Relaxed structures from a DFT study of atomic Cl adsorbed on bare TaC(100)

They can include metastable forms and reference structures, such as a clean host or a free molecule. Learned potentials proposed many of the starting structures, and made any amorphous part.

A slab (52 C, 1 Cl and 52 Ta atoms), relaxed in r2SCAN+rVV10 with the first 52 atoms held:
105
Lattice="11.3545 0 0 0 11.3545 0 0 0 24" pbc="T T F"
C 0 0 5
Ta 2.184 0.437 5
C 4.367 0.873 5
Ta 6.551 1.31 5
C 8.734 1.747 5
Ta 10.918 2.184 5
C 1.747 2.62 5
Ta 3.93 3.057 5
C 6.114 3.494 5
Ta 8.298 3.93 5
C 10.481 4.367 5
Ta 1.31 4.804 5
C 3.494 5.241 5
Ta 5.677 5.677 5
C 7.861 6.114 5
Ta 10.044 6.551 5
C 0.873 6.987 5
Ta 3.057 7.424 5
C 5.241 7.861 5
Ta 7.424 8.298 5
C 9.608 8.734 5
Ta 0.437 9.171 5
C 2.62 9.608 5
Ta 4.804 10.044 5
C 6.987 10.481 5
Ta 9.171 10.918 5
Ta 0 0 7.227
C 2.184 0.437 7.227
Ta 4.367 0.873 7.227
C 6.551 1.31 7.227
Ta 8.734 1.747 7.227
C 10.918 2.184 7.227
Ta 1.747 2.62 7.227
C 3.93 3.057 7.227
Ta 6.114 3.494 7.227
C 8.298 3.93 7.227
Ta 10.481 4.367 7.227
C 1.31 4.804 7.227
Ta 3.494 5.241 7.227
C 5.677 5.677 7.227
Ta 7.861 6.114 7.227
C 10.044 6.551 7.227
Ta 0.873 6.987 7.227
C 3.057 7.424 7.227
Ta 5.241 7.861 7.227
C 7.424 8.298 7.227
Ta 9.608 8.734 7.227
C 0.437 9.171 7.227
Ta 2.62 9.608 7.227
C 4.804 10.044 7.227
Ta 6.987 10.481 7.227
C 9.171 10.918 7.227
Ta 2.193 0.393 9.402
Ta 6.556 1.314 9.39
Ta 10.914 2.189 9.39
Ta 3.932 3.052 9.384
Ta 8.297 3.93 9.389
Ta 1.309 4.809 9.383
Ta 5.682 5.672 9.39
Ta 10.039 6.546 9.39
Ta 3.048 7.468 9.402
Ta 7.419 8.296 9.384
Ta 0.48 9.181 9.402
Ta 4.76 10.035 9.402
Ta 9.176 10.919 9.383
C 0.001 0.002 9.476
C 4.369 0.873 9.476
C 8.734 1.746 9.475
C 1.749 2.614 9.473
C 6.113 3.493 9.475
C 10.482 4.367 9.475
C 3.492 5.247 9.473
C 7.861 6.115 9.475
C 0.871 6.988 9.476
C 5.24 7.859 9.476
C 9.614 8.736 9.473
C 2.62 9.608 9.493
C 6.981 10.479 9.473
Ta 11.349 0.006 11.539
Ta 4.374 0.879 11.539
Ta 8.731 1.746 11.538
Ta 1.747 2.624 11.532
Ta 6.114 3.497 11.538
Ta 10.481 4.364 11.538
Ta 3.493 5.237 11.532
Ta 7.864 6.114 11.538
Ta 0.867 6.982 11.539
Ta 5.246 7.854 11.539
Ta 9.604 8.735 11.532
Ta 6.991 10.48 11.532
C 2.181 0.449 11.679
C 6.552 1.308 11.716
C 10.92 2.185 11.716
C 3.93 3.056 11.713
C 8.297 3.93 11.719
C 1.311 4.805 11.712
C 5.675 5.676 11.716
C 10.043 6.553 11.716
C 3.059 7.411 11.679
C 7.423 8.298 11.712
C 0.424 9.168 11.679
C 4.816 10.046 11.679
C 9.172 10.917 11.712
Ta 2.621 9.608 11.764
Cl 2.623 9.611 14.164

A slab (52 C, 1 Cl and 52 Ta atoms), relaxed in rev-vdW-DF2 with the first 52 atoms held:
105
Lattice="11.3795 0 0 0 11.3795 0 0 0 24.0528" pbc="T T F"
C 0 0 5.011
Ta 2.189 0.438 5.011
C 4.377 0.875 5.011
Ta 6.565 1.313 5.011
C 8.753 1.751 5.011
Ta 10.942 2.189 5.011
C 1.751 2.626 5.011
Ta 3.939 3.064 5.011
C 6.128 3.502 5.011
Ta 8.316 3.939 5.011
C 10.504 4.377 5.011
Ta 1.313 4.815 5.011
C 3.502 5.253 5.011
Ta 5.69 5.69 5.011
C 7.878 6.128 5.011
Ta 10.066 6.565 5.011
C 0.875 7.002 5.011
Ta 3.064 7.44 5.011
C 5.253 7.878 5.011
Ta 7.44 8.316 5.011
C 9.629 8.753 5.011
Ta 0.438 9.191 5.011
C 2.626 9.629 5.011
Ta 4.815 10.066 5.011
C 7.002 10.504 5.011
Ta 9.191 10.942 5.011
Ta 0 0 7.243
C 2.189 0.438 7.243
Ta 4.377 0.875 7.243
C 6.565 1.313 7.243
Ta 8.753 1.751 7.243
C 10.942 2.189 7.243
Ta 1.751 2.626 7.243
C 3.939 3.064 7.243
Ta 6.128 3.502 7.243
C 8.316 3.939 7.243
Ta 10.504 4.377 7.243
C 1.313 4.815 7.243
Ta 3.502 5.253 7.243
C 5.69 5.69 7.243
Ta 7.878 6.128 7.243
C 10.066 6.565 7.243
Ta 0.875 7.002 7.243
C 3.064 7.44 7.243
Ta 5.253 7.878 7.243
C 7.44 8.316 7.243
Ta 9.629 8.753 7.243
C 0.438 9.191 7.243
Ta 2.626 9.629 7.243
C 4.815 10.066 7.243
Ta 7.002 10.504 7.243
C 9.191 10.942 7.243
Ta 2.187 0.441 9.408
Ta 6.567 1.308 9.412
Ta 10.937 2.185 9.412
Ta 3.93 3.104 9.425
Ta 8.312 3.938 9.408
Ta 1.353 4.823 9.425
Ta 5.65 5.681 9.425
Ta 10.07 6.566 9.408
Ta 3.072 7.4 9.425
Ta 7.445 8.319 9.414
Ta 0.435 9.196 9.414
Ta 4.815 10.063 9.408
Ta 9.191 10.942 9.413
C 0.002 0.001 9.495
C 4.375 0.882 9.494
C 8.753 1.751 9.495
C 1.749 2.627 9.497
C 6.126 3.499 9.497
C 10.51 4.379 9.494
C 3.502 5.253 9.509
C 7.871 6.126 9.494
C 0.876 7.005 9.497
C 5.254 7.878 9.497
C 9.629 8.752 9.495
C 2.627 9.622 9.494
C 7.002 10.504 9.496
Ta 4.376 0.872 11.561
Ta 8.756 1.751 11.567
Ta 1.745 2.62 11.568
Ta 6.133 3.494 11.568
Ta 10.501 4.377 11.561
Ta 7.88 6.127 11.561
Ta 0.87 7.009 11.568
Ta 5.259 7.885 11.568
Ta 9.626 8.753 11.567
Ta 2.626 9.631 11.561
Ta 7.003 10.507 11.567
Ta 0 11.378 11.567
C 2.189 0.438 11.736
C 6.564 1.312 11.738
C 10.941 2.19 11.738
C 3.941 3.051 11.705
C 8.315 3.939 11.736
C 1.3 4.812 11.705
C 5.703 5.692 11.706
C 10.068 6.564 11.736
C 3.061 7.453 11.706
C 7.442 8.314 11.738
C 0.44 9.193 11.738
C 4.814 10.066 11.736
C 9.191 10.942 11.742
Ta 3.502 5.253 11.781
Cl 3.502 5.25 14.189

A slab (52 C, 1 Cl and 52 Ta atoms), relaxed in vdW-DF2 with the first 52 atoms held:
105
Lattice="11.6168 0 0 0 11.6168 0 0 0 24.5544" pbc="T T F"
C 0 0 5.115
Ta 2.235 0.447 5.115
C 4.468 0.893 5.115
Ta 6.702 1.34 5.115
C 8.936 1.787 5.115
Ta 11.17 2.235 5.115
C 1.787 2.68 5.115
Ta 4.021 3.128 5.115
C 6.255 3.575 5.115
Ta 8.49 4.021 5.115
C 10.723 4.468 5.115
Ta 1.34 4.915 5.115
C 3.575 5.362 5.115
Ta 5.808 5.808 5.115
C 8.043 6.255 5.115
Ta 10.276 6.702 5.115
C 0.893 7.148 5.115
Ta 3.128 7.596 5.115
C 5.362 8.043 5.115
Ta 7.596 8.49 5.115
C 9.83 8.936 5.115
Ta 0.447 9.383 5.115
C 2.68 9.83 5.115
Ta 4.915 10.276 5.115
C 7.148 10.723 5.115
Ta 9.383 11.17 5.115
Ta 0 0 7.394
C 2.235 0.447 7.394
Ta 4.468 0.893 7.394
C 6.702 1.34 7.394
Ta 8.936 1.787 7.394
C 11.17 2.235 7.394
Ta 1.787 2.68 7.394
C 4.021 3.128 7.394
Ta 6.255 3.575 7.394
C 8.49 4.021 7.394
Ta 10.723 4.468 7.394
C 1.34 4.915 7.394
Ta 3.575 5.362 7.394
C 5.808 5.808 7.394
Ta 8.043 6.255 7.394
C 10.276 6.702 7.394
Ta 0.893 7.148 7.394
C 3.128 7.596 7.394
Ta 5.362 8.043 7.394
C 7.596 8.49 7.394
Ta 9.83 8.936 7.394
C 0.447 9.383 7.394
Ta 2.68 9.83 7.394
C 4.915 10.276 7.394
Ta 7.148 10.723 7.394
C 9.383 11.17 7.394
Ta 2.234 0.45 9.59
Ta 6.707 1.331 9.597
Ta 11.161 2.228 9.597
Ta 4.008 3.186 9.617
Ta 8.485 4.021 9.59
Ta 1.399 4.928 9.617
Ta 5.75 5.795 9.617
Ta 10.28 6.702 9.59
Ta 3.14 7.537 9.617
Ta 7.604 8.495 9.598
Ta 0.442 9.392 9.598
Ta 4.915 10.273 9.59
Ta 9.383 11.17 9.597
C 0.003 0.001 9.715
C 4.466 0.902 9.711
C 8.935 1.789 9.715
C 1.784 2.681 9.716
C 6.255 3.57 9.716
C 10.731 4.471 9.711
C 3.575 5.362 9.723
C 8.034 6.253 9.711
C 0.893 7.153 9.716
C 5.366 8.044 9.716
C 9.83 8.934 9.715
C 2.683 9.821 9.711
C 7.147 10.723 9.716
Ta 4.466 0.891 11.806
Ta 8.942 1.788 11.816
Ta 1.777 2.671 11.814
Ta 6.265 3.564 11.814
Ta 10.72 4.47 11.806
Ta 8.044 6.253 11.806
Ta 0.884 7.158 11.814
Ta 5.372 8.053 11.814
Ta 9.824 8.935 11.816
Ta 2.683 9.832 11.806
Ta 7.149 10.729 11.816
Ta 0.001 11.611 11.816
C 4.023 3.116 11.947
C 1.329 4.912 11.947
C 5.819 5.811 11.948
C 3.125 7.607 11.948
C 2.234 0.447 11.98
C 6.7 1.339 11.982
C 11.169 2.236 11.982
C 8.489 4.022 11.98
C 10.277 6.701 11.98
C 7.597 8.487 11.982
C 0.449 9.384 11.982
C 4.914 10.276 11.98
C 9.383 11.17 11.987
Ta 3.575 5.362 12.07
Cl 3.575 5.36 14.517

A slab (52 C, 1 Cl and 52 Ta atoms), relaxed in RPBE with the first 52 atoms held:
105
Lattice="11.4601 0 0 0 11.4601 0 0 0 24.2232" pbc="T T F"
C 0 0 5.047
Ta 2.204 0.441 5.047
C 4.408 0.881 5.047
Ta 6.612 1.322 5.047
C 8.815 1.763 5.047
Ta 11.02 2.204 5.047
C 1.763 2.644 5.047
Ta 3.966 3.085 5.047
C 6.171 3.526 5.047
Ta 8.375 3.966 5.047
C 10.579 4.408 5.047
Ta 1.322 4.849 5.047
C 3.526 5.29 5.047
Ta 5.73 5.73 5.047
C 7.934 6.171 5.047
Ta 10.137 6.612 5.047
C 0.881 7.052 5.047
Ta 3.085 7.493 5.047
C 5.29 7.934 5.047
Ta 7.493 8.375 5.047
C 9.697 8.815 5.047
Ta 0.441 9.256 5.047
C 2.644 9.697 5.047
Ta 4.849 10.137 5.047
C 7.052 10.579 5.047
Ta 9.256 11.02 5.047
Ta 0 0 7.294
C 2.204 0.441 7.294
Ta 4.408 0.881 7.294
C 6.612 1.322 7.294
Ta 8.815 1.763 7.294
C 11.02 2.204 7.294
Ta 1.763 2.644 7.294
C 3.966 3.085 7.294
Ta 6.171 3.526 7.294
C 8.375 3.966 7.294
Ta 10.579 4.408 7.294
C 1.322 4.849 7.294
Ta 3.526 5.29 7.294
C 5.73 5.73 7.294
Ta 7.934 6.171 7.294
C 10.137 6.612 7.294
Ta 0.881 7.052 7.294
C 3.085 7.493 7.294
Ta 5.29 7.934 7.294
C 7.493 8.375 7.294
Ta 9.697 8.815 7.294
C 0.441 9.256 7.294
Ta 2.644 9.697 7.294
C 4.849 10.137 7.294
Ta 7.052 10.579 7.294
C 9.256 11.02 7.294
Ta 2.202 0.446 9.476
Ta 6.614 1.318 9.481
Ta 11.015 2.2 9.481
Ta 3.958 3.128 9.494
Ta 8.369 3.965 9.476
Ta 1.365 4.858 9.494
Ta 5.687 5.721 9.494
Ta 10.143 6.613 9.476
Ta 3.094 7.45 9.494
Ta 7.497 8.379 9.482
Ta 0.438 9.261 9.482
Ta 4.85 10.133 9.476
Ta 9.256 11.02 9.481
C 0.002 0.001 9.556
C 4.406 0.888 9.555
C 8.816 1.764 9.556
C 1.762 2.646 9.559
C 6.169 3.524 9.559
C 10.585 4.41 9.555
C 3.526 5.29 9.579
C 7.927 6.169 9.555
C 0.883 7.054 9.559
C 5.291 7.933 9.559
C 9.697 8.815 9.556
C 2.646 9.69 9.555
C 7.051 10.579 9.557
Ta 4.407 0.877 11.635
Ta 8.818 1.763 11.642
Ta 1.756 2.639 11.643
Ta 6.176 3.518 11.643
Ta 10.575 4.408 11.635
Ta 7.937 6.17 11.635
Ta 0.875 7.059 11.643
Ta 5.297 7.941 11.643
Ta 9.694 8.815 11.642
Ta 2.645 9.7 11.635
Ta 7.053 10.582 11.642
Ta 0 11.458 11.642
C 2.204 0.442 11.826
C 6.61 1.32 11.829
C 11.018 2.206 11.829
C 3.969 3.071 11.794
C 8.373 3.967 11.826
C 1.308 4.846 11.794
C 5.744 5.732 11.795
C 10.139 6.611 11.826
C 3.083 7.507 11.795
C 7.495 8.372 11.829
C 0.443 9.258 11.829
C 4.848 10.137 11.826
C 9.256 11.02 11.833
Ta 3.526 5.29 11.874
Cl 3.526 5.288 14.314

A slab (52 C and 52 Ta atoms), relaxed in rev-vdW-DF2 with the first 52 atoms held:
104
Lattice="11.3795 0 0 0 11.3795 0 0 0 24.0528" pbc="T T F"
C 0 0 5.011
Ta 2.189 0.438 5.011
C 4.377 0.875 5.011
Ta 6.565 1.313 5.011
C 8.753 1.751 5.011
Ta 10.942 2.189 5.011
C 1.751 2.626 5.011
Ta 3.939 3.064 5.011
C 6.128 3.502 5.011
Ta 8.316 3.939 5.011
C 10.504 4.377 5.011
Ta 1.313 4.815 5.011
C 3.502 5.253 5.011
Ta 5.69 5.69 5.011
C 7.878 6.128 5.011
Ta 10.066 6.565 5.011
C 0.875 7.002 5.011
Ta 3.064 7.44 5.011
C 5.253 7.878 5.011
Ta 7.44 8.316 5.011
C 9.629 8.753 5.011
Ta 0.438 9.191 5.011
C 2.626 9.629 5.011
Ta 4.815 10.066 5.011
C 7.002 10.504 5.011
Ta 9.191 10.942 5.011
Ta 0 0 7.243
C 2.189 0.438 7.243
Ta 4.377 0.875 7.243
C 6.565 1.313 7.243
Ta 8.753 1.751 7.243
C 10.942 2.189 7.243
Ta 1.751 2.626 7.243
C 3.939 3.064 7.243
Ta 6.128 3.502 7.243
C 8.316 3.939 7.243
Ta 10.504 4.377 7.243
C 1.313 4.815 7.243
Ta 3.502 5.253 7.243
C 5.69 5.69 7.243
Ta 7.878 6.128 7.243
C 10.066 6.565 7.243
Ta 0.875 7.002 7.243
C 3.064 7.44 7.243
Ta 5.253 7.878 7.243
C 7.44 8.316 7.243
Ta 9.629 8.753 7.243
C 0.438 9.191 7.243
Ta 2.626 9.629 7.243
C 4.815 10.066 7.243
Ta 7.002 10.504 7.243
C 9.191 10.942 7.243
Ta 2.188 0.438 9.412
Ta 6.565 1.313 9.412
Ta 10.942 2.188 9.412
Ta 3.939 3.064 9.412
Ta 8.316 3.939 9.412
Ta 1.313 4.814 9.412
Ta 5.69 5.69 9.412
Ta 10.066 6.565 9.412
Ta 3.064 7.441 9.412
Ta 7.44 8.316 9.412
Ta 0.438 9.191 9.412
Ta 4.814 10.066 9.412
Ta 9.191 10.942 9.412
C 0 0 9.498
C 4.377 0.875 9.498
C 8.753 1.751 9.498
C 1.751 2.626 9.498
C 6.127 3.501 9.498
C 10.504 4.377 9.498
C 3.501 5.252 9.498
C 7.878 6.128 9.498
C 0.875 7.003 9.498
C 5.252 7.878 9.498
C 9.629 8.753 9.498
C 2.626 9.629 9.498
C 7.003 10.504 9.498
Ta 0 0 11.569
Ta 4.377 0.875 11.569
Ta 8.753 1.751 11.569
Ta 1.751 2.626 11.569
Ta 6.128 3.501 11.569
Ta 10.504 4.377 11.569
Ta 3.501 5.252 11.569
Ta 7.878 6.127 11.569
Ta 0.875 7.003 11.569
Ta 5.252 7.878 11.569
Ta 9.629 8.754 11.569
Ta 2.626 9.629 11.569
Ta 7.003 10.504 11.569
C 2.188 0.438 11.741
C 6.565 1.313 11.741
C 10.942 2.188 11.741
C 3.939 3.064 11.741
C 8.316 3.939 11.741
C 1.313 4.814 11.741
C 5.69 5.69 11.741
C 10.066 6.565 11.741
C 3.064 7.44 11.741
C 7.441 8.316 11.741
C 0.438 9.191 11.741
C 4.814 10.066 11.741
C 9.191 10.942 11.741

A slab (52 C and 52 Ta atoms), relaxed in vdW-DF2 with the first 52 atoms held:
104
Lattice="11.6168 0 0 0 11.6168 0 0 0 24.5544" pbc="T T F"
C 0 0 5.115
Ta 2.235 0.447 5.115
C 4.468 0.893 5.115
Ta 6.702 1.34 5.115
C 8.936 1.787 5.115
Ta 11.17 2.235 5.115
C 1.787 2.68 5.115
Ta 4.021 3.128 5.115
C 6.255 3.575 5.115
Ta 8.49 4.021 5.115
C 10.723 4.468 5.115
Ta 1.34 4.915 5.115
C 3.575 5.362 5.115
Ta 5.808 5.808 5.115
C 8.043 6.255 5.115
Ta 10.276 6.702 5.115
C 0.893 7.148 5.115
Ta 3.128 7.596 5.115
C 5.362 8.043 5.115
Ta 7.596 8.49 5.115
C 9.83 8.936 5.115
Ta 0.447 9.383 5.115
C 2.68 9.83 5.115
Ta 4.915 10.276 5.115
C 7.148 10.723 5.115
Ta 9.383 11.17 5.115
Ta 0 0 7.394
C 2.235 0.447 7.394
Ta 4.468 0.893 7.394
C 6.702 1.34 7.394
Ta 8.936 1.787 7.394
C 11.17 2.235 7.394
Ta 1.787 2.68 7.394
C 4.021 3.128 7.394
Ta 6.255 3.575 7.394
C 8.49 4.021 7.394
Ta 10.723 4.468 7.394
C 1.34 4.915 7.394
Ta 3.575 5.362 7.394
C 5.808 5.808 7.394
Ta 8.043 6.255 7.394
C 10.276 6.702 7.394
Ta 0.893 7.148 7.394
C 3.128 7.596 7.394
Ta 5.362 8.043 7.394
C 7.596 8.49 7.394
Ta 9.83 8.936 7.394
C 0.447 9.383 7.394
Ta 2.68 9.83 7.394
C 4.915 10.276 7.394
Ta 7.148 10.723 7.394
C 9.383 11.17 7.394
Ta 2.234 0.447 9.596
Ta 6.702 1.34 9.596
Ta 11.17 2.234 9.596
Ta 4.021 3.128 9.596
Ta 8.489 4.021 9.596
Ta 1.34 4.915 9.596
Ta 5.808 5.808 9.596
Ta 10.276 6.702 9.596
Ta 3.128 7.596 9.596
Ta 7.596 8.489 9.596
Ta 0.447 9.383 9.596
Ta 4.915 10.276 9.596
Ta 9.383 11.17 9.596
C 0 0 9.716
C 4.468 0.894 9.717
C 8.936 1.787 9.717
C 1.787 2.681 9.717
C 6.255 3.574 9.716
C 10.723 4.468 9.717
C 3.574 5.362 9.717
C 8.042 6.255 9.716
C 0.894 7.149 9.717
C 5.362 8.043 9.717
C 9.83 8.936 9.717
C 2.681 9.83 9.717
C 7.149 10.723 9.717
Ta 0 0 11.816
Ta 4.468 0.893 11.816
Ta 8.936 1.787 11.816
Ta 1.787 2.681 11.816
Ta 6.255 3.574 11.816
Ta 10.723 4.468 11.816
Ta 3.574 5.362 11.816
Ta 8.042 6.255 11.816
Ta 0.894 7.149 11.816
Ta 5.362 8.042 11.816
Ta 9.83 8.936 11.816
Ta 2.681 9.83 11.816
Ta 7.149 10.723 11.816
C 2.234 0.447 11.983
C 6.702 1.341 11.983
C 11.17 2.234 11.983
C 4.021 3.128 11.983
C 8.489 4.021 11.983
C 1.341 4.915 11.983
C 5.808 5.808 11.983
C 10.276 6.702 11.983
C 3.128 7.596 11.983
C 7.596 8.489 11.983
C 0.447 9.383 11.983
C 4.915 10.276 11.983
C 9.383 11.17 11.983

A slab (52 C and 52 Ta atoms), relaxed in RPBE with the first 52 atoms held:
104
Lattice="11.4601 0 0 0 11.4601 0 0 0 24.2232" pbc="T T F"
C 0 0 5.047
Ta 2.204 0.441 5.047
C 4.408 0.881 5.047
Ta 6.612 1.322 5.047
C 8.815 1.763 5.047
Ta 11.02 2.204 5.047
C 1.763 2.644 5.047
Ta 3.966 3.085 5.047
C 6.171 3.526 5.047
Ta 8.375 3.966 5.047
C 10.579 4.408 5.047
Ta 1.322 4.849 5.047
C 3.526 5.29 5.047
Ta 5.73 5.73 5.047
C 7.934 6.171 5.047
Ta 10.137 6.612 5.047
C 0.881 7.052 5.047
Ta 3.085 7.493 5.047
C 5.29 7.934 5.047
Ta 7.493 8.375 5.047
C 9.697 8.815 5.047
Ta 0.441 9.256 5.047
C 2.644 9.697 5.047
Ta 4.849 10.137 5.047
C 7.052 10.579 5.047
Ta 9.256 11.02 5.047
Ta 0 0 7.294
C 2.204 0.441 7.294
Ta 4.408 0.881 7.294
C 6.612 1.322 7.294
Ta 8.815 1.763 7.294
C 11.02 2.204 7.294
Ta 1.763 2.644 7.294
C 3.966 3.085 7.294
Ta 6.171 3.526 7.294
C 8.375 3.966 7.294
Ta 10.579 4.408 7.294
C 1.322 4.849 7.294
Ta 3.526 5.29 7.294
C 5.73 5.73 7.294
Ta 7.934 6.171 7.294
C 10.137 6.612 7.294
Ta 0.881 7.052 7.294
C 3.085 7.493 7.294
Ta 5.29 7.934 7.294
C 7.493 8.375 7.294
Ta 9.697 8.815 7.294
C 0.441 9.256 7.294
Ta 2.644 9.697 7.294
C 4.849 10.137 7.294
Ta 7.052 10.579 7.294
C 9.256 11.02 7.294
Ta 2.204 0.441 9.48
Ta 6.612 1.322 9.479
Ta 11.019 2.204 9.479
Ta 3.967 3.086 9.479
Ta 8.375 3.967 9.48
Ta 1.322 4.848 9.479
Ta 5.73 5.73 9.48
Ta 10.138 6.612 9.48
Ta 3.086 7.493 9.479
Ta 7.493 8.375 9.48
Ta 0.441 9.256 9.479
Ta 4.849 10.138 9.48
Ta 9.256 11.019 9.479
C 0 0 9.559
C 4.408 0.881 9.559
C 8.815 1.763 9.559
C 1.763 2.645 9.559
C 6.171 3.526 9.559
C 10.579 4.408 9.559
C 3.526 5.289 9.559
C 7.934 6.171 9.559
C 0.881 7.052 9.559
C 5.289 7.934 9.559
C 9.697 8.815 9.559
C 2.645 9.697 9.559
C 7.052 10.579 9.559
Ta 0 0 11.642
Ta 4.408 0.881 11.642
Ta 8.815 1.763 11.642
Ta 1.763 2.645 11.642
Ta 6.171 3.526 11.642
Ta 10.579 4.408 11.642
Ta 3.526 5.289 11.642
Ta 7.934 6.171 11.642
Ta 0.881 7.052 11.642
Ta 5.289 7.934 11.642
Ta 9.697 8.816 11.642
Ta 2.645 9.697 11.642
Ta 7.052 10.579 11.642
C 2.204 0.441 11.832
C 6.612 1.322 11.832
C 11.019 2.204 11.833
C 3.967 3.085 11.832
C 8.375 3.967 11.833
C 1.322 4.848 11.832
C 5.73 5.73 11.832
C 10.138 6.612 11.832
C 3.085 7.493 11.832
C 7.493 8.375 11.832
C 0.441 9.256 11.832
C 4.848 10.138 11.833
C 9.256 11.019 11.832
